Relaxed surfaces of ZrHf2LiS6 (P-31m)

Miller indices refer to the conventional cell with roughly a = 6.3 Å, c = 6.2 Å. A slab's termination, or an adsorbate's site, needn't be the most stable one. Unless it was free, the lattice is the bulk crystal's, which may come from another functional.

A (0001) slab with O added as an adsorbate (8 Hf, 4 Li, 1 O, 24 S and 4 Zr atoms), relaxed in RPBE with the first 21 atoms held:
41
Lattice="6.3137 0 0 0 10.9356 0 0 0 28.3663" pbc="T T F"
Li 0.021 0 6.8
S 1.001 5.468 8.042
S 4.249 0 8.104
S 1.078 1.799 8.097
S 4.245 3.578 8.054
S 4.245 7.358 8.054
S 1.078 9.136 8.097
Zr 3.159 5.468 9.423
Hf 3.19 1.83 9.603
Hf 0.002 3.655 9.564
Hf 0.002 7.28 9.564
Hf 3.19 9.105 9.603
Zr 0.033 0 9.73
S 2.123 3.672 11.037
S 5.246 5.468 11.037
S 2.123 7.264 11.037
S 2.173 0 11.134
S 5.273 1.863 11.133
S 5.273 9.072 11.133
Li 3.195 5.468 12.778
Li 6.275 0 13.089
S 1.061 1.585 14.714
S 4.423 7.064 14.652
S 1.173 5.139 14.813
S 1.177 9.028 14.803
S 4.381 10.874 14.935
S 4.372 3.305 14.955
Zr 3.337 5.235 16.122
Hf 3.37 8.952 16.127
Hf 0.205 7.136 16.167
Hf 3.076 1.62 16.556
Hf 0.182 3.27 16.58
Zr 0.209 10.919 16.631
O 1.186 1.668 17.398
S 2.275 7.125 17.621
S 5.475 5.353 17.74
S 5.427 8.805 17.708
S 2.428 10.351 17.866
S 2.396 3.863 17.951
S 4.998 1.651 18.052
Li 3.515 5.683 19.086

A (0001) slab with O added as an adsorbate (8 Hf, 4 Li, 1 O, 24 S and 4 Zr atoms), relaxed in RPBE with the first 21 atoms held:
41
Lattice="6.3137 0 0 0 10.9356 0 0 0 28.3663" pbc="T T F"
Li 0.021 0 6.8
S 1.001 5.468 8.042
S 4.249 0 8.104
S 1.078 1.799 8.097
S 4.245 3.578 8.054
S 4.245 7.358 8.054
S 1.078 9.136 8.097
Zr 3.159 5.468 9.423
Hf 3.19 1.83 9.603
Hf 0.002 3.655 9.564
Hf 0.002 7.28 9.564
Hf 3.19 9.105 9.603
Zr 0.033 0 9.73
S 2.123 3.672 11.037
S 5.246 5.468 11.037
S 2.123 7.264 11.037
S 2.173 0 11.134
S 5.273 1.863 11.133
S 5.273 9.072 11.133
Li 3.195 5.468 12.778
Li 6.275 0 13.089
S 4.255 0 14.693
S 1.043 1.777 14.666
S 1.043 9.158 14.666
S 1.17 5.468 14.835
S 4.142 3.787 14.916
S 4.142 7.149 14.916
Hf 3.185 1.854 16.125
Hf 0.029 3.649 16.085
Hf 0.029 7.286 16.085
Hf 3.185 9.081 16.125
Zr 0.017 0 16.357
Zr 3.142 5.468 17.437
S 2.152 0 17.628
S 5.215 1.843 17.659
S 5.215 9.092 17.659
S 1.921 3.254 17.773
S 5.726 5.468 17.787
S 1.921 7.682 17.773
O 3.201 5.468 19.279
Li 4.827 5.468 19.948

A (0001) slab with O added as an adsorbate (8 Hf, 4 Li, 1 O, 24 S and 4 Zr atoms), relaxed in RPBE with the first 21 atoms held:
41
Lattice="6.3137 0 0 0 10.9356 0 0 0 28.3663" pbc="T T F"
Li 0.021 0 6.8
S 1.001 5.468 8.042
S 4.249 0 8.104
S 1.078 1.799 8.097
S 4.245 3.578 8.054
S 4.245 7.358 8.054
S 1.078 9.136 8.097
Zr 3.159 5.468 9.423
Hf 3.19 1.83 9.603
Hf 0.002 3.655 9.564
Hf 0.002 7.28 9.564
Hf 3.19 9.105 9.603
Zr 0.033 0 9.73
S 2.123 3.672 11.037
S 5.246 5.468 11.037
S 2.123 7.264 11.037
S 2.173 0 11.134
S 5.273 1.863 11.133
S 5.273 9.072 11.133
Li 3.195 5.468 12.778
Li 6.275 0 13.089
S 1.09 5.468 14.461
S 4.335 0 14.726
S 1.081 1.853 14.776
S 4.244 3.738 14.828
S 4.244 7.198 14.828
S 1.081 9.082 14.776
Hf 3.232 1.833 16.167
Hf 3.232 9.102 16.167
Hf 0.073 3.771 16.299
Hf 0.073 7.165 16.299
Zr 0.09 0 16.382
Zr 2.977 5.468 16.418
O 0.994 5.468 17.099
S 2.241 0 17.665
S 5.331 1.865 17.695
S 5.331 9.07 17.695
S 2.221 3.3 17.842
S 2.221 7.636 17.842
S 4.896 5.468 17.975
Li 0.87 5.468 18.948

A (0001) slab (8 Hf, 4 Li, 24 S and 4 Zr atoms), relaxed in RPBE with the first 21 atoms held:
40
Lattice="6.3137 0 0 0 10.9356 0 0 0 28.3663" pbc="T T F"
Li 0.021 0 6.8
S 1.001 5.468 8.042
S 4.249 0 8.104
S 1.078 1.799 8.097
S 4.245 3.578 8.054
S 4.245 7.358 8.054
S 1.078 9.136 8.097
Zr 3.159 5.468 9.423
Hf 3.19 1.83 9.603
Hf 0.002 3.655 9.564
Hf 0.002 7.28 9.564
Hf 3.19 9.105 9.603
Zr 0.033 0 9.73
S 2.123 3.672 11.037
S 5.246 5.468 11.037
S 2.123 7.264 11.037
S 2.173 0 11.134
S 5.273 1.863 11.133
S 5.273 9.072 11.133
Li 3.195 5.468 12.778
Li 6.275 0 13.089
S 4.205 3.603 14.723
S 0.992 5.468 14.72
S 4.205 7.332 14.723
S 4.233 0 14.82
S 1.041 1.794 14.821
S 1.041 9.141 14.821
Zr 3.136 5.468 16.124
Hf 3.163 1.812 16.293
Hf 6.289 3.639 16.252
Hf 6.289 7.297 16.252
Hf 3.163 9.123 16.293
Zr 0.004 0 16.439
S 2.165 0 17.815
S 5.234 1.892 17.802
S 2.09 3.67 17.758
S 5.232 5.468 17.753
S 2.09 7.265 17.758
S 5.234 9.044 17.802
Li 3.148 5.468 19.056
